Relaxed point defects in GaGeO3 (P-31m)

Each is one defect in a periodic cell, named by the atoms that it adds and removes. Nearby atoms may have rearranged, and its site needn't be the most stable one. Unless it was free, the lattice is the bulk crystal's, which may come from another functional.

Mg in place of one Ga atom (Ga15Ge16MgO48, charge -1), loosely relaxed in r2SCAN:
80
Lattice="-4.956 -8.5841 0 -9.912 0 0 0 0 -11.69" pbc="T T T"
O -8.231 -8.583 -10.6
O -5.827 -7.157 -10.565
O -10.759 -7.128 -10.599
O -13.192 -5.758 -10.566
O -8.285 -5.746 -10.589
O -10.692 -4.29 -10.591
O -5.767 -4.256 -10.565
O -8.289 -2.822 -10.589
O -3.314 -2.83 -10.587
O -10.76 -1.474 -10.59
O -5.796 -1.46 -10.6
O -8.231 -0.01 -10.59
Ge -12.384 -4.303 -9.982
Ge -7.431 -4.281 -9.98
Ge -4.958 -0.001 -9.985
Ge -0.014 -0.001 -9.983
Ge -7.438 -4.294 -7.581
Ge -2.477 -4.292 -7.579
Ge -9.912 -0.004 -7.578
Ge -4.957 -0.001 -7.58
O -9.072 -7.129 -6.942
O -4.116 -7.129 -6.938
O -11.549 -5.753 -6.94
O -6.594 -5.751 -6.94
O -9.121 -4.294 -6.94
O -4.16 -4.293 -6.938
O -6.594 -2.835 -6.941
O -1.637 -2.834 -6.939
O -9.069 -1.462 -6.941
O -4.115 -1.46 -6.943
O -6.639 -0.001 -6.943
O -1.685 -0.002 -6.94
Ga -12.393 -7.154 -5.847
Ga -7.433 -7.154 -5.847
Ga -9.913 -5.724 -5.847
Ga -4.958 -5.725 -5.847
Ga -9.913 -2.863 -5.848
Ga -4.958 -2.865 -5.847
Ga -7.435 -1.432 -5.849
Ga -2.479 -1.432 -5.848
O -10.756 -7.127 -4.751
O -5.799 -7.129 -4.754
O -8.277 -5.752 -4.755
O -3.32 -5.75 -4.756
O -10.706 -4.294 -4.755
O -5.753 -4.293 -4.756
O -8.279 -2.831 -4.755
O -3.322 -2.834 -4.754
O -5.798 -1.458 -4.753
O -0.844 -1.461 -4.756
O -8.229 -0.002 -4.755
O -3.275 -0.001 -4.752
Ge -12.389 -4.293 -4.114
Ge -7.437 -4.29 -4.118
Ge -4.957 -0.001 -4.115
Ge -0.003 -0.004 -4.116
Ge -7.442 -4.303 -1.709
Ge -2.484 -4.283 -1.712
Ge -9.901 -0.002 -1.71
Ge -4.957 -0.002 -1.707
O -11.595 -8.582 -1.092
O -14.003 -7.158 -1.127
O -9.07 -7.13 -1.092
O -6.634 -5.759 -1.127
O -11.542 -5.749 -1.104
O -9.135 -4.291 -1.103
O -4.146 -4.256 -1.125
O -11.539 -2.824 -1.102
O -6.6 -2.832 -1.103
O -9.066 -1.476 -1.104
O -4.118 -1.462 -1.093
O -1.685 -0.009 -1.102
Ga -12.425 -7.137 -0.002
Ga -7.404 -7.136 -0.001
Ga -9.913 -5.727 -0.001
Mg -4.957 -5.723 -0.001
Ga -9.913 -2.862 -0.002
Ga -4.957 -2.901 0
Ga -7.433 -1.431 -0.002
Ga -2.481 -1.431 -0.001

Mg in place of one Ga atom (Ga15Ge16MgO48, charge +1), loosely relaxed in r2SCAN:
80
Lattice="-4.956 -8.5841 0 -9.912 0 0 0 0 -11.69" pbc="T T T"
Mg -4.78 -5.825 -11.684
Ga -9.951 -5.732 -11.668
Ga -7.454 -7.205 -11.441
O -6.181 -4.48 -11.106
O -3.4 -2.89 -10.662
O -5.805 -1.583 -10.652
O -10.757 -7.194 -10.603
O -10.701 -4.272 -10.589
O -8.335 -2.81 -10.609
O -0.882 -1.457 -10.58
O -8.236 -0.013 -10.602
O -5.802 -7.126 -10.507
O -13.157 -5.772 -10.527
O -3.318 -0.082 -10.53
O -8.42 -5.805 -10.448
Ge -2.478 -4.283 -9.963
Ge -5.025 -0.094 -9.958
Ge -7.675 -4.29 -9.907
Ge -9.915 -0.016 -9.944
Ge -12.378 -4.289 -7.57
Ge -9.873 -0.031 -7.555
Ge -4.953 -0.033 -7.563
Ge -7.378 -4.288 -7.513
O -9.049 -7.15 -6.972
O -11.535 -5.758 -6.962
O -6.556 -5.764 -6.957
O -9.077 -4.302 -6.956
O -14.001 -7.147 -6.935
O -4.151 -4.299 -6.933
O -11.519 -2.844 -6.938
O -6.551 -2.831 -6.922
O -9.027 -1.487 -6.923
O -4.09 -1.476 -6.934
O -6.627 -0.02 -6.921
O -1.652 -0.022 -6.945
Ga -7.41 -7.189 -5.873
Ga -9.901 -5.745 -5.887
Ga -12.369 -7.165 -5.845
Ga -4.915 -5.746 -5.845
Ga -9.892 -2.872 -5.845
Ga -4.913 -2.864 -5.817
Ga -7.409 -1.428 -5.804
Ga -2.45 -1.447 -5.845
O -10.73 -7.125 -4.769
O -5.788 -7.129 -4.755
O -13.2 -5.761 -4.756
O -8.257 -5.787 -4.769
O -10.661 -4.314 -4.768
O -10.73 -1.477 -4.751
O -3.246 -0.011 -4.758
O -5.722 -4.315 -4.735
O -8.247 -2.862 -4.731
O -3.285 -2.848 -4.743
O -5.767 -1.464 -4.719
O -8.216 -0.007 -4.729
Ge -7.411 -4.342 -4.179
Ge -9.882 -8.57 -4.129
Ge -12.344 -4.31 -4.134
Ge -9.909 -0.01 -4.121
Ge -7.556 -4.088 -1.781
Ge -9.864 -8.478 -1.732
Ge -12.38 -4.284 -1.746
Ge -0.008 -0.003 -1.724
O -13.973 -7.178 -1.158
O -4.164 -4.293 -1.178
O -6.617 -2.684 -1.241
O -4.065 -1.381 -1.164
O -11.537 -8.548 -1.088
O -11.542 -5.739 -1.087
O -9.169 -4.255 -1.084
O -1.659 -2.801 -1.11
O -9.086 -1.473 -1.103
O -6.631 -8.486 -1.026
O -8.966 -7.057 -1.04
O -6.647 -5.289 -0.581
Ga -4.921 -2.818 -0.25
Ga -12.387 -7.156 0
Ga -9.969 -2.829 -0.001
Ga -7.446 -1.393 -0.024
Ga -2.493 -1.422 0
